Relaxed crystal structures

LiBiI4 (P2/m), relaxed in r2SCAN+D4:
{"group": "P2/m", "cell": {"a": 7.5, "b": 4.338, "c": 7.446, "beta": 108.61}, "sites": [["Li", "1a", 0, 0, 0], ["Bi", "1e", 0.5, 0.5, 0], ["I", "2m", 0.2493, 0, 0.7397], ["I", "2n", 0.2347, 0.5, 0.2381]]}

BiI3 (R-3), relaxed in r2SCAN+D4:
{"group": "R-3", "cell": {"a": 7.61, "c": 21.13}, "sites": [["Bi", "6c", 0, 0, 0.1667], ["I", "18f", 0.3353, 0.3283, 0.0813]]}

LiI (Fm-3m), relaxed in r2SCAN+D4:
{"group": "Fm-3m", "cell": {"a": 5.985}, "sites": [["Li", "4a", 0, 0, 0], ["I", "4b", 0.5, 0.5, 0.5]]}

LiI (P4/nmm), relaxed in r2SCAN+D4:
{"group": "P4/nmm", "origin": 2, "cell": {"a": 4.807, "c": 5.511}, "sites": [["Li", "2a", 0.75, 0.25, 0], ["I", "2c", 0.25, 0.25, 0.2529]]}

Li2I3 (C2/m), relaxed in r2SCAN+D4:
{"group": "C2/m", "cell": {"a": 5.953, "b": 6.115, "c": 16.887, "beta": 97.8}, "sites": [["Li", "4i", 0.1441, 0, 0.2328], ["Li", "4i", 0.7186, 0, 0.4112], ["I", "4i", 0.888, 0, 0.0664], ["I", "4i", 0.6348, 0, 0.2344], ["I", "4i", 0.2157, 0, 0.411]]}

LiI2 (Cm), relaxed in r2SCAN+D4:
{"group": "Cm", "cell": {"a": 5.919, "b": 6.178, "c": 21.661, "beta": 91.52}, "sites": [["Li", "2a", 0, 0, 0], ["Li", "2a", 0.5281, 0, 0.1401], ["Li", "2a", 0.041, 0, 0.278], ["Li", "2a", 0.5584, 0, 0.4177], ["I", "2a", 0.4934, 0, -0.0031], ["I", "2a", 0.0254, 0, 0.1332], ["I", "2a", 0.5386, 0, 0.2721], ["I", "2a", 0.0436, 0, 0.4099], ["I", "2a", 0.3884, 0, 0.5435], ["I", "2a", 0.6684, 0, 0.647], ["I", "2a", 0.0324, 0, 0.7655], ["I", "2a", 0.782, 0, 0.8707]]}

Li7I8 (Cm), relaxed in r2SCAN+D4:
{"group": "Cm", "cell": {"a": 6.031, "b": 6.074, "c": 47.232, "beta": 93.12}, "sites": [["Li", "2a", 0.5, 0, 0], ["Li", "2a", 0.0334, 0, 0.0638], ["Li", "2a", 0.5559, 0, 0.1265], ["Li", "2a", 0.0828, 0, 0.1896], ["Li", "2a", 0.6096, 0, 0.2525], ["Li", "2a", 0.1363, 0, 0.3155], ["Li", "2a", 0.6633, 0, 0.3785], ["Li", "2a", 0.1901, 0, 0.4413], ["Li", "2a", 0.7172, 0, 0.5047], ["Li", "2a", 0.2437, 0, 0.5667], ["Li", "2a", 0.7717, 0, 0.6325], ["Li", "2a", 0.296, 0, 0.6899], ["Li", "4b", 0.0927, 0.2509, 0.7966], ["I", "2a", -0.0131, 0, 0.0008], ["I", "2a", 0.5285, 0, 0.0631], ["I", "2a", 0.0556, 0, 0.1262], ["I", "2a", 0.5825, 0, 0.1891], ["I", "2a", 0.1093, 0, 0.2521], ["I", "2a", 0.6361, 0, 0.315], ["I", "2a", 0.1631, 0, 0.378], ["I", "2a", 0.69, 0, 0.441], ["I", "2a", 0.2169, 0, 0.5039], ["I", "2a", 0.744, 0, 0.5671], ["I", "2a", 0.2707, 0, 0.6296], ["I", "2a", 0.7982, 0, 0.6942], ["I", "2a", 0.3268, 0, 0.7618], ["I", "2a", 0.8582, 0, 0.8313], ["I", "2a", 0.5043, 0, 0.8946], ["I", "2a", 0.2671, 0, 0.9421]]}

LiI (P4/nmm), relaxed in r2SCAN+D4:
{"group": "P4/nmm", "origin": 2, "cell": {"a": 4.261, "c": 42.615}, "sites": [["Li", "2a", 0.75, 0.25, 0], ["Li", "2c", 0.25, 0.25, 0.1196], ["Li", "2c", 0.25, 0.25, 0.2562], ["Li", "2c", 0.25, 0.25, 0.3953], ["Li", "2c", 0.25, 0.25, 0.535], ["Li", "2c", 0.25, 0.25, 0.6751], ["Li", "2c", 0.25, 0.25, 0.8169], ["I", "2c", 0.25, 0.25, 0.0386], ["I", "2c", 0.25, 0.25, 0.1859], ["I", "2c", 0.25, 0.25, 0.3254], ["I", "2c", 0.25, 0.25, 0.4651], ["I", "2c", 0.25, 0.25, 0.6049], ["I", "2c", 0.25, 0.25, 0.7448], ["I", "2c", 0.25, 0.25, 0.886]]}

LiI (I4/mmm), relaxed in r2SCAN+D4:
{"group": "I4/mmm", "cell": {"a": 4.259, "c": 91.217}, "sites": [["Li", "4d", 0, 0.5, 0.25], ["Li", "2b", 0, 0, 0.5], ["Li", "4e", 0, 0, 0.0327], ["Li", "4e", 0, 0, 0.0981], ["Li", "4e", 0, 0, 0.1644], ["Li", "4e", 0, 0, 0.4347], ["Li", "4e", 0, 0, 0.3697], ["Li", "4e", 0, 0, 0.3059], ["I", "2a", 0, 0, 0], ["I", "4e", 0, 0, 0.0653], ["I", "4e", 0, 0, 0.1307], ["I", "4e", 0, 0, 0.1967], ["I", "4e", 0, 0, 0.4673], ["I", "4e", 0, 0, 0.4021], ["I", "4e", 0, 0, 0.3369], ["I", "4e", 0, 0, 0.268]]}

Li13I17 (C2), relaxed in r2SCAN+D4:
{"group": "C2", "cell": {"a": 96.433, "b": 4.256, "c": 4.25, "beta": 93.12}, "sites": [["Li", "2b", 0, 0.5, 0.5], ["Li", "4c", 0.031, 0.0001, 0.0382], ["Li", "4c", 0.0619, 0.5001, 0.5763], ["Li", "4c", 0.0929, 0, 0.1145], ["Li", "4c", 0.1238, 0.5, 0.6527], ["Li", "4c", 0.1549, 0.0027, 0.1936], ["Li", "4c", 0.1857, 0.499, 0.7287], ["I", "2a", 0, 0, 0], ["I", "4c", 0.031, 0.5, 0.5382], ["I", "4c", 0.0619, 0, 0.0763], ["I", "4c", 0.0929, 0.5, 0.6145], ["I", "4c", 0.1239, -0.0001, 0.1527], ["I", "4c", 0.1548, 0.4997, 0.6908], ["I", "4c", 0.1856, -0.0119, 0.2171], ["I", "4c", 0.215, 0.3156, 0.5706], ["I", "4c", 0.238, 0.6145, 0.8529]]}

Li13I17 (Fmm2), relaxed in r2SCAN+D4:
{"group": "Fmm2", "cell": {"a": 98.144, "b": 6.114, "c": 6.006}, "sites": [["Li", "4a", 0, 0, 0.5], ["Li", "8d", 0.0302, 0, 0.0031], ["Li", "8d", 0.0605, 0, 0.4993], ["Li", "8d", 0.1391, 0, 0.3768], ["Li", "8d", 0.1709, 0, 0.8761], ["Li", "8d", 0.1984, 0, 0.3781], ["Li", "8b", 0.25, 0.25, 0.6282], ["I", "4a", 0, 0, -0.0002], ["I", "8d", 0.0302, 0, 0.4997], ["I", "8d", 0.0603, 0, 0.9867], ["I", "8d", 0.0888, 0, 0.305], ["I", "8d", 0.1114, 0, 0.5784], ["I", "8d", 0.14, 0, 0.8911], ["I", "8d", 0.1697, 0, 0.3787], ["I", "8d", 0.2008, 0, 0.8782], ["I", "8d", 0.2334, 0, 0.3782]]}

Li7I8 (C2/m), relaxed in r2SCAN+D4:
{"group": "C2/m", "cell": {"a": 5.977, "b": 6.02, "c": 46.748, "beta": 92.71}, "sites": [["Li", "4i", 0.0926, 0, 0.0838], ["Li", "4i", 0.6211, 0, 0.1481], ["Li", "4i", 0.1424, 0, 0.212], ["Li", "4i", 0.6661, 0, 0.276], ["Li", "4i", 0.1899, 0, 0.34], ["Li", "4i", 0.7139, 0, 0.404], ["Li", "4i", 0.238, 0, 0.468], ["I", "4i", 0.8747, 0, 0.024], ["I", "4i", 0.583, 0, 0.0845], ["I", "4i", 0.1187, 0, 0.148], ["I", "4i", 0.6424, 0, 0.212], ["I", "4i", 0.1662, 0, 0.276], ["I", "4i", 0.6899, 0, 0.34], ["I", "4i", 0.2139, 0, 0.404], ["I", "4i", 0.738, 0, 0.468]]}

Li7I8 (C2), relaxed in r2SCAN+D4:
{"group": "C2", "cell": {"a": 6.298, "b": 6.446, "c": 49.538, "beta": 94.77}, "sites": [["Li", "4c", 0.2716, 0.2503, 0.0323], ["Li", "4c", 0.8146, 0.2504, 0.097], ["Li", "4c", 0.3572, 0.2505, 0.1617], ["Li", "4c", 0.8994, 0.2505, 0.2263], ["Li", "4c", 0.4411, 0.2504, 0.2909], ["Li", "4c", 0.9824, 0.25, 0.3555], ["Li", "4c", 0.5147, 0.2736, 0.421], ["I", "2a", 0, 0.0006, 0], ["I", "4c", 0.5431, 0.0006, 0.0647], ["I", "4c", 0.0859, 0.0006, 0.1293], ["I", "4c", 0.6283, 0.0004, 0.194], ["I", "4c", 0.1701, 0.0002, 0.2586], ["I", "4c", 0.7116, 0, 0.3232], ["I", "4c", 0.2557, 0.002, 0.3879], ["I", "4c", 0.7133, -0.0496, 0.4505], ["I", "2b", 0, -0.0274, 0.5]]}
